Relaxed structures: Nb4Mo5

In Nb4Mo5, one Nb atom in 16 (next to 8 Mo and 6 Nb) was replaced by Ti, Ta or W. All runs used one cell of 36 atoms, in which the atoms and the lattice relaxed.

Nb4Mo5 (P-3m1), relaxed in r2SCAN:
{"group": "P-3m1", "cell": {"a": 4.53, "c": 8.393}, "sites": [["Mo", "1a", 0, 0, 0], ["Mo", "2d", "1/3", "2/3", 0.2276], ["Mo", "2d", "1/3", "2/3", 0.5482], ["Nb", "2c", 0, 0, 0.3296], ["Nb", "2d", "1/3", "2/3", 0.8895]]}

Nb4Mo5 (P-3m1), relaxed in PBEsol:
{"group": "P-3m1", "cell": {"a": 4.5, "c": 8.317}, "sites": [["Mo", "1a", 0, 0, 0], ["Mo", "2d", "1/3", "2/3", 0.4511], ["Mo", "2d", "1/3", "2/3", 0.7728], ["Nb", "2c", 0, 0, 0.3301], ["Nb", "2d", "1/3", "2/3", 0.1106]]}

Nb4Mo5 (P-3m1), relaxed in HSE06:
{"group": "P-3m1", "cell": {"a": 4.504, "c": 8.369}, "sites": [["Mo", "1a", 0, 0, 0], ["Mo", "2d", "1/3", "2/3", 0.4527], ["Mo", "2d", "1/3", "2/3", 0.7719], ["Nb", "2c", 0, 0, 0.329], ["Nb", "2d", "1/3", "2/3", 0.1105]]}

Ti substituting for Nb (next to 8 Mo and 6 Nb) in Nb4Mo5 (P-3m1), 1 in 16, relaxed in r2SCAN:
{"group": "P3m1", "cell": {"a": 9.053, "c": 8.377}, "sites": [["Mo", "1a", 0, 0, 0.0006], ["Mo", "1b", "1/3", "2/3", 0.4521], ["Mo", "1b", "1/3", "2/3", 0.7719], ["Mo", "1c", "2/3", "1/3", 0.2275], ["Mo", "1c", "2/3", "1/3", 0.5485], ["Mo", "3d", 0.0002, 0.5001, 0.9998], ["Mo", "3d", 0.1666, 0.3332, 0.2276], ["Mo", "3d", 0.1667, 0.3334, 0.5482], ["Mo", "3d", 0.3332, 0.1666, 0.7725], ["Mo", "3d", 0.3334, 0.1667, 0.4518], ["Nb", "1a", 0, 0, 0.3292], ["Nb", "1a", 0, 0, 0.6704], ["Nb", "1b", "1/3", "2/3", 0.1105], ["Nb", "3d", 0.1667, 0.3333, 0.8895], ["Nb", "3d", 0.3353, 0.1677, 0.1093], ["Nb", "3d", 0.5002, 0.0003, 0.3298], ["Nb", "3d", 0.5009, 0.0018, 0.6716], ["Ti", "1c", "2/3", "1/3", 0.8891]]}

Ti substituting for Nb (next to 8 Mo and 6 Nb) in Nb4Mo5 (P-3m1), 1 in 16, relaxed in PBEsol:
{"group": "P3m1", "cell": {"a": 8.988, "c": 8.307}, "sites": [["Mo", "1a", 0, 0, 0.4508], ["Mo", "1a", 0, 0, 0.7729], ["Mo", "1b", "1/3", "2/3", 0.9995], ["Mo", "1c", "2/3", "1/3", 0.2277], ["Mo", "1c", "2/3", "1/3", 0.5486], ["Mo", "3d", 0.0001, 0.5001, 0.7727], ["Mo", "3d", 0.1666, 0.3332, 0.2271], ["Mo", "3d", 0.1666, 0.3333, 0.5489], ["Mo", "3d", 0.3333, 0.1666, 0.0002], ["Mo", "3d", 0.5, 0.0001, 0.451], ["Nb", "1b", "1/3", "2/3", 0.33], ["Nb", "1b", "1/3", "2/3", 0.6704], ["Nb", "1c", "2/3", "1/3", 0.8896], ["Nb", "3d", 0.1657, 0.3314, 0.8907], ["Nb", "3d", 0.3316, 0.1658, 0.329], ["Nb", "3d", 0.333, 0.1665, 0.6698], ["Nb", "3d", 0.5, 0, 0.1105], ["Ti", "1a", 0, 0, 0.1108]]}

Ti substituting for Nb (next to 8 Mo and 6 Nb) in Nb4Mo5 (P-3m1), 1 in 16, relaxed in HSE06:
{"group": "P3m1", "cell": {"a": 9.003, "c": 8.351}, "sites": [["Mo", "1a", 0, 0, 0.4529], ["Mo", "1a", 0, 0, 0.7714], ["Mo", "1b", "1/3", "2/3", 0.228], ["Mo", "1b", "1/3", "2/3", 0.5476], ["Mo", "1c", "2/3", "1/3", 0.0006], ["Mo", "3d", 0.1664, 0.3329, 0.9998], ["Mo", "3d", 0.3333, 0.1666, 0.5474], ["Mo", "3d", 0.3335, 0.1667, 0.2281], ["Mo", "3d", 0.5, 0, 0.4526], ["Mo", "3d", 0.5001, 0.0003, 0.7721], ["Nb", "1a", 0, 0, 0.1105], ["Nb", "1c", "2/3", "1/3", 0.3285], ["Nb", "1c", "2/3", "1/3", 0.6709], ["Nb", "3d", 0.0021, 0.501, 0.1092], ["Nb", "3d", 0.1668, 0.3337, 0.3292], ["Nb", "3d", 0.1676, 0.3351, 0.6722], ["Nb", "3d", "1/3", "1/6", 0.8895], ["Ti", "1b", "1/3", "2/3", 0.8891]]}

Ta substituting for Nb (next to 8 Mo and 6 Nb) in Nb4Mo5 (P-3m1), 1 in 16, relaxed in r2SCAN:
{"group": "P3m1", "cell": {"a": 9.06, "c": 8.391}, "sites": [["Mo", "1a", 0, 0, 0.4516], ["Mo", "1a", 0, 0, 0.7725], ["Mo", "1b", "1/3", "2/3", 0.9998], ["Mo", "1c", "2/3", "1/3", 0.2277], ["Mo", "1c", "2/3", "1/3", 0.5481], ["Mo", "3d", 0.0001, 0.5, 0.7724], ["Mo", "3d", 0.1667, 0.3334, 0.5483], ["Mo", "3d", 0.1667, 0.3335, 0.2276], ["Mo", "3d", 0.3336, 0.1668, 0.9999], ["Mo", "3d", 0.5, 0, 0.4519], ["Nb", "1b", "1/3", "2/3", 0.3298], ["Nb", "1b", "1/3", "2/3", 0.6705], ["Nb", "1c", "2/3", "1/3", 0.8893], ["Nb", "3d", 0, 0.5, 0.1106], ["Nb", "3d", 0.1663, 0.3327, 0.8899], ["Nb", "3d", 0.3328, 0.1664, 0.3292], ["Nb", "3d", 0.3333, 0.1667, 0.6702], ["Ta", "1a", 0, 0, 0.1107]]}

Ta substituting for Nb (next to 8 Mo and 6 Nb) in Nb4Mo5 (P-3m1), 1 in 16, relaxed in PBEsol:
{"group": "P3m1", "cell": {"a": 9.0, "c": 8.317}, "sites": [["Mo", "1a", 0, 0, 0.451], ["Mo", "1a", 0, 0, 0.7727], ["Mo", "1b", "1/3", "2/3", 0.9998], ["Mo", "1c", "2/3", "1/3", 0.2273], ["Mo", "1c", "2/3", "1/3", 0.5488], ["Mo", "3d", 0.0001, 0.5, 0.7727], ["Mo", "3d", 0.1667, 0.3334, 0.549], ["Mo", "3d", 0.1668, 0.3336, 0.2273], ["Mo", "3d", 0.3337, 0.1668, 0.9999], ["Mo", "3d", 0.5, 0, 0.4511], ["Nb", "1b", "1/3", "2/3", 0.3302], ["Nb", "1b", "1/3", "2/3", 0.6701], ["Nb", "1c", "2/3", "1/3", 0.8893], ["Nb", "3d", 0.1664, 0.3328, 0.8898], ["Nb", "3d", 0.3329, 0.1665, 0.3298], ["Nb", "3d", 0.3334, 0.1667, 0.6697], ["Nb", "3d", 0.5, 0, 0.1106], ["Ta", "1a", 0, 0, 0.1107]]}

Ta substituting for Nb (next to 8 Mo and 6 Nb) in Nb4Mo5 (P-3m1), 1 in 16, relaxed in HSE06:
{"group": "P3m1", "cell": {"a": 9.01, "c": 8.369}, "sites": [["Mo", "1a", 0, 0, 0.2282], ["Mo", "1a", 0, 0, 0.5473], ["Mo", "1b", "1/3", "2/3", 0.4526], ["Mo", "1b", "1/3", "2/3", 0.7718], ["Mo", "1c", "2/3", "1/3", 0.9998], ["Mo", "3d", 0.1664, 0.3328, 0.9998], ["Mo", "3d", 0.3333, 0.1667, 0.4528], ["Mo", "3d", 0.3334, 0.1667, 0.7719], ["Mo", "3d", 0.5001, 0.0001, 0.5474], ["Mo", "3d", 0.5002, 0.0004, 0.2282], ["Nb", "1a", 0, 0, 0.8894], ["Nb", "1c", "2/3", "1/3", 0.3292], ["Nb", "1c", "2/3", "1/3", 0.6711], ["Nb", "3d", 0.0006, 0.5003, 0.8899], ["Nb", "3d", 0.1666, 0.3333, 0.6708], ["Nb", "3d", 0.1669, 0.3337, 0.3287], ["Nb", "3d", 0.3333, 0.1667, 0.1105], ["Ta", "1b", "1/3", "2/3", 0.1106]]}

W substituting for Nb (next to 8 Mo and 6 Nb) in Nb4Mo5 (P-3m1), 1 in 16, relaxed in r2SCAN:
{"group": "P3m1", "cell": {"a": 9.047, "c": 8.387}, "sites": [["Mo", "1a", 0, 0, 0.452], ["Mo", "1a", 0, 0, 0.7736], ["Mo", "1b", "1/3", "2/3", 0.2246], ["Mo", "1b", "1/3", "2/3", 0.5511], ["Mo", "1c", "2/3", "1/3", 0.9991], ["Mo", "3d", 0.0007, 0.5004, 0.4516], ["Mo", "3d", 0.0026, 0.5013, 0.7733], ["Mo", "3d", 0.1681, 0.3362, 0.9992], ["Mo", "3d", 0.3331, 0.1665, 0.2271], ["Mo", "3d", 0.3335, 0.1667, 0.5486], ["Nb", "1a", 0, 0, 0.1111], ["Nb", "1c", "2/3", "1/3", 0.3295], ["Nb", "1c", "2/3", "1/3", 0.67], ["Nb", "3d", 0.0008, 0.5004, 0.1096], ["Nb", "3d", 0.167, 0.334, 0.3299], ["Nb", "3d", 0.1671, 0.3341, 0.6711], ["Nb", "3d", 0.3333, 0.1667, 0.8895], ["W", "1b", "1/3", "2/3", 0.8894]]}

W substituting for Nb (next to 8 Mo and 6 Nb) in Nb4Mo5 (P-3m1), 1 in 16, relaxed in PBEsol:
{"group": "P3m1", "cell": {"a": 8.989, "c": 8.309}, "sites": [["Mo", "1a", 0, 0, 0.4484], ["Mo", "1a", 0, 0, 0.7755], ["Mo", "1b", "1/3", "2/3", 0.0008], ["Mo", "1c", "2/3", "1/3", 0.2261], ["Mo", "1c", "2/3", "1/3", 0.5488], ["Mo", "3d", 0.0001, 0.5001, 0.4507], ["Mo", "3d", 0.1655, 0.3311, 0.2264], ["Mo", "3d", 0.1663, 0.3327, 0.5492], ["Mo", "3d", 0.3308, 0.1654, 0.0007], ["Mo", "3d", 0.5001, 0.0002, 0.7732], ["Nb", "1b", "1/3", "2/3", 0.3305], ["Nb", "1b", "1/3", "2/3", 0.67], ["Nb", "1c", "2/3", "1/3", 0.8889], ["Nb", "3d", 0.1663, 0.3326, 0.8902], ["Nb", "3d", 0.3326, 0.1663, 0.3294], ["Nb", "3d", 0.3328, 0.1664, 0.6696], ["Nb", "3d", 0.5, 0, 0.1106], ["W", "1a", 0, 0, 0.1106]]}

W substituting for Nb (next to 8 Mo and 6 Nb) in Nb4Mo5 (P-3m1), 1 in 16, relaxed in HSE06:
{"group": "P3m1", "cell": {"a": 8.989, "c": 8.378}, "sites": [["Mo", "1a", 0, 0, 0.45], ["Mo", "1a", 0, 0, 0.7748], ["Mo", "1b", "1/3", "2/3", 0.001], ["Mo", "1c", "2/3", "1/3", 0.2269], ["Mo", "1c", "2/3", "1/3", 0.5469], ["Mo", "3d", 0.0002, 0.5001, 0.4525], ["Mo", "3d", 0.1653, 0.3307, 0.2272], ["Mo", "3d", 0.1663, 0.3326, 0.5474], ["Mo", "3d", 0.3304, 0.1652, 0.0009], ["Mo", "3d", 0.5001, 0.0003, 0.7723], ["Nb", "1b", "1/3", "2/3", 0.3293], ["Nb", "1b", "1/3", "2/3", 0.6712], ["Nb", "1c", "2/3", "1/3", 0.8889], ["Nb", "3d", 0.1663, 0.3326, 0.8905], ["Nb", "3d", 0.3326, 0.1663, 0.3283], ["Nb", "3d", 0.3326, 0.1663, 0.6707], ["Nb", "3d", 0.5, 0.0001, 0.1104], ["W", "1a", 0, 0, 0.1103]]}
